Relaxed crystal structures

MgHfNi2H6 (Amm2), relaxed in r2SCAN:
{"group": "Amm2", "cell": {"a": 4.329, "b": 3.388, "c": 10.513}, "sites": [["Mg", "2a", 0, 0, 0], ["Hf", "2b", 0.5, 0, 0.2671], ["Ni", "2a", 0, 0, 0.7088], ["Ni", "2b", 0.5, 0, 0.5517], ["H", "2a", 0, 0, 0.2126], ["H", "2b", 0.5, 0, 0.066], ["H", "4c", 0.2574, 0, 0.4399], ["H", "4c", 0.266, 0, 0.8137]]}

Mg2Co3Ni (Cmcm), relaxed in r2SCAN:
{"group": "Cmcm", "cell": {"a": 4.73, "b": 8.583, "c": 7.76}, "sites": [["Mg", "8f", 0, 0.3333, 0.0632], ["Co", "4a", 0, 0, 0], ["Ni", "4c", 0, 0.8251, 0.25], ["Co", "8g", 0.2541, 0.0805, 0.25]]}

Mg2Co5NiC2 (P4/mmm), relaxed in r2SCAN:
{"group": "P4/mmm", "cell": {"a": 5.3, "c": 3.802}, "sites": [["Mg", "2f", 0, 0.5, 0], ["Ni", "1a", 0, 0, 0], ["Co", "1c", 0.5, 0.5, 0], ["C", "1b", 0, 0, 0.5], ["C", "1d", 0.5, 0.5, 0.5], ["Co", "4k", 0.2507, 0.2507, 0.5]]}

MgMnNi2 (Fm-3m), relaxed in r2SCAN:
{"group": "Fm-3m", "cell": {"a": 5.901}, "sites": [["Mg", "4a", 0, 0, 0], ["Mn", "4b", 0.5, 0.5, 0.5], ["Ni", "8c", 0.25, 0.25, 0.25]]}

MgMnCoNi (F-43m), relaxed in r2SCAN:
{"group": "F-43m", "cell": {"a": 5.866}, "sites": [["Mg", "4a", 0, 0, 0], ["Mn", "4b", 0.5, 0.5, 0.5], ["Ni", "4c", 0.25, 0.25, 0.25], ["Co", "4d", 0.75, 0.75, 0.75]]}

MgMn2Ni3Sb3 (Imm2), relaxed in r2SCAN:
{"group": "Imm2", "cell": {"a": 4.202, "b": 12.59, "c": 5.938}, "sites": [["Mg", "2a", 0, 0, 0], ["Mn", "4d", 0, 0.3334, -0.0011], ["Sb", "2a", 0, 0, 0.5009], ["Sb", "4d", 0, 0.3327, 0.4971], ["Ni", "2b", 0.5, 0, 0.2554], ["Ni", "4d", 0.5, 0.3311, 0.2457]]}

LiMgMn2Ni4 (P4/mmm), relaxed in r2SCAN:
{"group": "P4/mmm", "cell": {"a": 4.091, "c": 5.783}, "sites": [["Mg", "1a", 0, 0, 0], ["Li", "1d", 0.5, 0.5, 0.5], ["Mn", "1c", 0.5, 0.5, 0], ["Mn", "1b", 0, 0, 0.5], ["Ni", "4i", 0, 0.5, 0.261]]}

MgMn2Ni4Sn (P4/mmm), relaxed in r2SCAN:
{"group": "P4/mmm", "cell": {"a": 4.276, "c": 5.803}, "sites": [["Mg", "1a", 0, 0, 0], ["Sn", "1d", 0.5, 0.5, 0.5], ["Mn", "1c", 0.5, 0.5, 0], ["Mn", "1b", 0, 0, 0.5], ["Ni", "4i", 0, 0.5, 0.247]]}

MgMn3Ni4 (Im-3m), relaxed in r2SCAN:
{"group": "Im-3m", "cell": {"a": 5.862}, "sites": [["Mg", "2a", 0, 0, 0], ["Mn", "6b", 0, 0.5, 0.5], ["Ni", "8c", 0.25, 0.25, 0.25]]}

MgMn3CoNi3 (R-3m), relaxed in r2SCAN:
{"group": "R-3m", "cell": {"a": 8.234, "c": 5.059}, "sites": [["Mg", "3a", 0, 0, 0], ["Co", "3b", 0, 0, 0.5], ["Mn", "9e", 0.5, 0, 0], ["Ni", "9d", 0.5, 0, 0.5]]}

MgMn3Co2Ni2 (Pn-3m), relaxed in r2SCAN:
{"group": "Pn-3m", "origin": 1, "cell": {"a": 5.787}, "sites": [["Mg", "2a", 0, 0, 0], ["Co", "4b", 0.25, 0.25, 0.25], ["Ni", "4c", 0.75, 0.75, 0.75], ["Mn", "6d", 0, 0.5, 0.5]]}

MgMn4CoNi4 (P4/m), relaxed in r2SCAN:
{"group": "P4/m", "cell": {"a": 6.536, "c": 2.914}, "sites": [["Mg", "1a", 0, 0, 0], ["Mn", "4j", 0.3963, 0.206, 0], ["Ni", "4k", 0.1002, 0.3128, 0.5], ["Co", "1d", 0.5, 0.5, 0.5]]}

MgMn4Co2Ni3 (Pm), relaxed in r2SCAN:
{"group": "Pm", "cell": {"a": 6.493, "b": 2.893, "c": 6.509, "beta": 90.13}, "sites": [["Mg", "1a", 0, 0, 0], ["Mn", "1a", 0.3911, 0, 0.2063], ["Mn", "1a", 0.7989, 0, 0.3943], ["Mn", "1a", 0.6029, 0, 0.7934], ["Mn", "1a", 0.2054, 0, 0.5969], ["Co", "1b", 0.5024, 0.5, 0.4983], ["Co", "1b", 0.0998, 0.5, 0.3117], ["Ni", "1b", 0.6838, 0.5, 0.1006], ["Ni", "1b", 0.8996, 0.5, 0.6874], ["Ni", "1b", 0.3131, 0.5, 0.8962]]}

MgMn3Ni3Ir (R-3m), relaxed in r2SCAN:
{"group": "R-3m", "cell": {"a": 8.412, "c": 5.131}, "sites": [["Mg", "3a", 0, 0, 0], ["Ir", "3b", 0, 0, 0.5], ["Mn", "9e", 0.5, 0, 0], ["Ni", "9d", 0.5, 0, 0.5]]}

MgMn3CoNi3 (Pmmm), relaxed in r2SCAN:
{"group": "Pmmm", "cell": {"a": 4.117, "b": 8.242, "c": 2.922}, "sites": [["Mg", "1a", 0, 0, 0], ["Mn", "2o", 0.5, 0.2533, 0], ["Mn", "1e", 0, 0.5, 0], ["Ni", "1d", 0.5, 0, 0.5], ["Ni", "2n", 0, 0.257, 0.5], ["Co", "1h", 0.5, 0.5, 0.5]]}

MgMn3CoNi3 (P4mm), relaxed in r2SCAN:
{"group": "P4mm", "cell": {"a": 2.912, "c": 11.799}, "sites": [["Mg", "1a", 0, 0, 0], ["Ni", "1b", 0.5, 0.5, 0.1374], ["Mn", "1a", 0, 0, 0.2568], ["Co", "1b", 0.5, 0.5, 0.3764], ["Mn", "1a", 0, 0, 0.4939], ["Ni", "1b", 0.5, 0.5, 0.62], ["Mn", "1a", 0, 0, 0.743], ["Ni", "1b", 0.5, 0.5, 0.8602]]}

MgMn4CoNi4 (Amm2), relaxed in r2SCAN:
{"group": "Amm2", "cell": {"a": 2.922, "b": 4.122, "c": 20.637}, "sites": [["Mg", "2a", 0, 0, 0], ["Mn", "2a", 0, 0, 0.2027], ["Mn", "2a", 0, 0, 0.3985], ["Mn", "2a", 0, 0, 0.5997], ["Mn", "2a", 0, 0, 0.7994], ["Ni", "2b", 0.5, 0, 0.1042], ["Co", "2b", 0.5, 0, 0.3003], ["Ni", "2b", 0.5, 0, 0.4995], ["Ni", "2b", 0.5, 0, 0.6992], ["Ni", "2b", 0.5, 0, 0.8971]]}

MgMn4CoNi4 (R-3m), relaxed in r2SCAN:
{"group": "R-3m", "cell": {"a": 4.123, "c": 25.301}, "sites": [["Mg", "3a", 0, 0, 0], ["Ni", "6c", 0, 0, 0.1012], ["Mn", "6c", 0, 0, 0.1994], ["Ni", "6c", 0, 0, 0.298], ["Mn", "6c", 0, 0, 0.4007], ["Co", "3b", 0, 0, 0.5]]}
